Relaxed point defects in YRh (Pm-3m)

Each is one defect in a periodic cell, named by the atoms that it adds and removes. Nearby atoms may have rearranged, and its site needn't be the most stable one. Unless it was free, the lattice is the bulk crystal's, which may come from another functional.

Ga in place of one Y atom (GaRh27Y26), relaxed in r2SCAN:
54
Lattice="10.2484 0 0 0 10.2484 0 0 0 10.2484" pbc="T T T"
Ga 0 0 0
Y 3.339 0 0
Y 6.909 0 0
Y 0 3.339 0
Y 3.412 3.412 0
Y 6.836 3.412 0
Y 3.412 6.836 0
Y 6.836 6.836 0
Y 0 6.909 0
Rh 1.652 1.652 1.652
Rh 5.124 1.696 1.696
Rh 8.597 1.652 1.652
Rh 1.696 5.124 1.696
Rh 5.124 5.124 1.701
Rh 8.552 5.124 1.696
Rh 1.652 8.597 1.652
Rh 5.124 8.552 1.696
Rh 8.597 8.597 1.652
Y 0 0 3.339
Y 3.412 0 3.412
Y 6.836 0 3.412
Y 0 3.412 3.412
Y 3.414 3.414 3.414
Y 6.835 3.414 3.414
Y 0 6.836 3.412
Y 3.414 6.835 3.414
Y 6.835 6.835 3.414
Rh 1.696 1.696 5.124
Rh 5.124 1.701 5.124
Rh 8.552 1.696 5.124
Rh 1.701 5.124 5.124
Rh 5.124 5.124 5.124
Rh 8.547 5.124 5.124
Rh 5.124 8.547 5.124
Rh 1.696 8.552 5.124
Rh 8.552 8.552 5.124
Y 3.412 0 6.836
Y 6.836 0 6.836
Y 0 3.412 6.836
Y 3.414 3.414 6.835
Y 6.835 3.414 6.835
Y 0 6.836 6.836
Y 3.414 6.835 6.835
Y 6.835 6.835 6.835
Y 0 0 6.909
Rh 5.124 5.124 8.547
Rh 1.652 1.652 8.597
Rh 5.124 1.696 8.552
Rh 8.597 1.652 8.597
Rh 1.696 5.124 8.552
Rh 8.552 5.124 8.552
Rh 1.652 8.597 8.597
Rh 5.124 8.552 8.552
Rh 8.597 8.597 8.597
